Relaxed structures from a DFT study of HNMe2 adsorbed on Si(100)-(2×1), with one Cl on each dimer atom

They can include metastable forms and reference structures, such as a clean host or a free molecule. Learned potentials proposed many of the starting structures, and made any amorphous part.

A slab (C2Cl8H23NSi56), relaxed in r2SCAN+rVV10 with the first 32 atoms held:
90
Lattice="10.8715 0 0 0 10.8715 0 0 0 32" pbc="T T F"
H 0.805 0.805 5.004
H 6.24 0.804 5
H 1.913 1.913 5.004
H 7.35 1.914 5
H 3.523 3.523 5.004
H 8.958 3.522 5
H 4.63 4.63 5.004
H 10.068 4.632 5
H 0.804 6.24 5
H 6.241 6.241 5.004
H 7.348 7.348 5.004
H 1.914 7.35 5
H 3.522 8.958 5
H 8.959 8.959 5.004
H 4.632 10.068 5
H 10.066 10.066 5.004
Si 0 0 5.927
Si 5.436 0 5.927
Si 2.718 2.718 5.927
Si 8.154 2.718 5.927
Si 0 5.436 5.927
Si 5.436 5.436 5.927
Si 2.718 8.154 5.927
Si 8.154 8.154 5.927
Si 4.077 1.359 7.286
Si 9.513 1.359 7.286
Si 1.359 4.077 7.286
Si 6.795 4.077 7.286
Si 4.077 6.795 7.286
Si 9.513 6.795 7.286
Si 1.359 9.513 7.286
Si 6.795 9.513 7.286
Si 8.132 0.022 8.643
Si 5.458 2.696 8.643
Si 10.85 2.74 8.643
Si 8.176 5.414 8.643
Si 2.696 5.458 8.643
Si 0.022 8.132 8.643
Si 5.414 8.176 8.643
Si 2.74 10.85 8.643
Si 1.359 1.36 9.922
Si 4.077 4.077 9.922
Si 6.795 6.795 9.922
Si 9.513 9.513 9.922
Si 6.795 1.36 10.078
Si 9.511 4.076 10.078
Si 1.358 6.795 10.077
Si 4.077 9.514 10.077
Si -0.001 0.001 11.244
Si 2.718 2.719 11.244
Si 5.436 5.436 11.244
Si 8.154 8.154 11.244
Si 5.437 0.002 11.475
Si 8.153 2.718 11.477
Si 10.87 5.435 11.473
Si 2.718 8.154 11.472
Si 9.578 1.292 12.728
Si 4.013 1.427 12.725
Si 1.424 4.011 12.724
Si 6.727 4.143 12.728
Si 4.14 6.728 12.722
Si 9.446 6.86 12.724
Si 6.862 9.449 12.725
Si 1.292 9.577 12.722
Si 2.214 0.503 13.932
Si 0.504 2.215 13.939
Si 4.927 3.226 13.942
Si 3.215 4.937 13.94
Si 7.649 5.941 13.939
Si 5.938 7.651 13.932
Si 10.372 8.652 13.94
Si 8.661 10.364 13.942
Cl 2.714 0.01 15.871
Cl 0.014 2.708 15.876
Cl 5.421 2.731 15.879
Cl 2.698 5.459 15.862
Cl 8.143 5.452 15.876
Cl 0.021 8.135 15.862
Cl 5.441 8.152 15.87
Cl 8.167 10.858 15.879
H 2.755 8.213 17.218
N 2.498 7.958 18.165
H 4.077 6.587 18.283
H 1.128 9.537 18.279
C 3.659 7.417 18.852
C 1.956 9.118 18.851
H 4.457 8.159 19.023
H 2.698 9.916 19.024
H 3.35 7.035 19.828
H 1.571 8.81 19.826

A slab (C2Cl8H23NSi56), relaxed in r2SCAN+rVV10 with the first 32 atoms held:
90
Lattice="10.8715 0 0 0 10.8715 0 0 0 32" pbc="T T F"
H 0.805 0.805 5.004
H 6.24 0.804 5
H 1.913 1.913 5.004
H 7.35 1.914 5
H 3.523 3.523 5.004
H 8.958 3.522 5
H 4.63 4.63 5.004
H 10.068 4.632 5
H 0.804 6.24 5
H 6.241 6.241 5.004
H 7.348 7.348 5.004
H 1.914 7.35 5
H 3.522 8.958 5
H 8.959 8.959 5.004
H 4.632 10.068 5
H 10.066 10.066 5.004
Si 0 0 5.927
Si 5.436 0 5.927
Si 2.718 2.718 5.927
Si 8.154 2.718 5.927
Si 0 5.436 5.927
Si 5.436 5.436 5.927
Si 2.718 8.154 5.927
Si 8.154 8.154 5.927
Si 4.077 1.359 7.286
Si 9.513 1.359 7.286
Si 1.359 4.077 7.286
Si 6.795 4.077 7.286
Si 4.077 6.795 7.286
Si 9.513 6.795 7.286
Si 1.359 9.513 7.286
Si 6.795 9.513 7.286
Si 8.132 0.022 8.643
Si 5.458 2.696 8.643
Si 10.85 2.74 8.643
Si 8.176 5.414 8.643
Si 2.696 5.458 8.643
Si 0.022 8.132 8.643
Si 5.414 8.176 8.643
Si 2.74 10.85 8.643
Si 1.359 1.359 9.922
Si 4.077 4.077 9.922
Si 6.795 6.795 9.922
Si 9.512 9.513 9.922
Si 6.794 1.359 10.078
Si 9.512 4.076 10.077
Si 1.36 6.796 10.076
Si 4.078 9.514 10.078
Si 0 0 11.244
Si 2.719 2.717 11.244
Si 5.436 5.436 11.244
Si 8.153 8.155 11.244
Si 5.437 0.001 11.477
Si 8.153 2.717 11.475
Si 0 5.436 11.471
Si 2.719 8.155 11.473
Si 9.577 1.291 12.725
Si 4.012 1.427 12.728
Si 1.426 4.013 12.721
Si 6.727 4.141 12.725
Si 4.143 6.73 12.723
Si 9.449 6.862 12.721
Si 6.862 9.448 12.728
Si 1.294 9.579 12.723
Si 2.214 0.504 13.938
Si 0.503 2.216 13.931
Si 4.928 3.227 13.942
Si 3.217 4.939 13.939
Si 7.652 5.939 13.931
Si 5.94 7.65 13.938
Si 10.374 8.653 13.94
Si 8.662 10.364 13.942
Cl 2.703 0.01 15.876
Cl 0.003 2.711 15.87
Cl 5.423 2.733 15.879
Cl 8.148 5.441 15.871
Cl 2.693 5.457 15.86
Cl 0.019 8.129 15.861
Cl 5.447 8.139 15.876
Cl 8.168 10.859 15.879
H 10.816 5.37 17.214
N 0.203 5.628 18.159
H 1.577 4.051 18.27
H 9.495 6.996 18.277
C 0.75 4.468 18.845
C 9.916 6.168 18.849
H 0.01 3.669 19.02
H 9.119 5.426 19.024
H 1.137 4.778 19.818
H 10.226 6.554 19.823

A slab (C2Cl8H23NSi56), relaxed in r2SCAN+rVV10 with the first 32 atoms held:
90
Lattice="10.8715 0 0 0 10.8715 0 0 0 32" pbc="T T F"
H 0.805 0.805 5.004
H 6.24 0.804 5
H 1.913 1.913 5.004
H 7.35 1.914 5
H 3.523 3.523 5.004
H 8.958 3.522 5
H 4.63 4.63 5.004
H 10.068 4.632 5
H 0.804 6.24 5
H 6.241 6.241 5.004
H 7.348 7.348 5.004
H 1.914 7.35 5
H 3.522 8.958 5
H 8.959 8.959 5.004
H 4.632 10.068 5
H 10.066 10.066 5.004
Si 0 0 5.927
Si 5.436 0 5.927
Si 2.718 2.718 5.927
Si 8.154 2.718 5.927
Si 0 5.436 5.927
Si 5.436 5.436 5.927
Si 2.718 8.154 5.927
Si 8.154 8.154 5.927
Si 4.077 1.359 7.286
Si 9.513 1.359 7.286
Si 1.359 4.077 7.286
Si 6.795 4.077 7.286
Si 4.077 6.795 7.286
Si 9.513 6.795 7.286
Si 1.359 9.513 7.286
Si 6.795 9.513 7.286
Si 8.132 0.022 8.643
Si 5.458 2.696 8.642
Si 10.85 2.74 8.643
Si 8.176 5.414 8.642
Si 2.696 5.458 8.642
Si 0.022 8.133 8.643
Si 5.414 8.176 8.643
Si 2.74 10.851 8.643
Si 1.359 1.359 9.924
Si 4.076 4.076 9.921
Si 6.796 6.796 9.921
Si 9.513 9.513 9.924
Si 6.795 1.359 10.077
Si 9.513 4.077 10.077
Si 1.359 6.795 10.077
Si 4.077 9.513 10.077
Si 0 0 11.247
Si 2.719 2.718 11.245
Si 5.436 5.436 11.24
Si 8.154 8.153 11.245
Si 5.436 0 11.474
Si 8.155 2.717 11.473
Si 0 5.436 11.474
Si 2.717 8.155 11.473
Si 9.578 1.294 12.727
Si 4.012 1.424 12.726
Si 1.423 4.011 12.725
Si 6.729 4.143 12.72
Si 4.142 6.73 12.719
Si 9.448 6.86 12.726
Si 6.861 9.448 12.725
Si 1.293 9.579 12.728
Si 2.215 0.504 13.94
Si 0.504 2.216 13.941
Si 4.934 3.222 13.936
Si 3.224 4.933 13.931
Si 7.65 5.938 13.936
Si 5.94 7.648 13.931
Si 10.368 8.657 13.94
Si 8.656 10.368 13.941
Cl 2.717 0.009 15.875
Cl 0.008 2.717 15.874
Cl 5.433 2.754 15.877
Cl 2.742 5.431 15.872
Cl 8.119 5.438 15.876
Cl 5.442 8.13 15.873
Cl 10.862 8.156 15.875
Cl 8.155 10.865 15.874
H 5.486 5.392 17.386
N 5.624 5.255 18.381
H 4.026 3.908 18.462
H 6.985 6.843 18.452
C 4.384 4.798 18.981
H 3.58 5.554 18.97
C 6.095 6.493 18.976
H 5.345 7.303 18.965
H 4.567 4.529 20.024
H 6.366 6.311 20.018
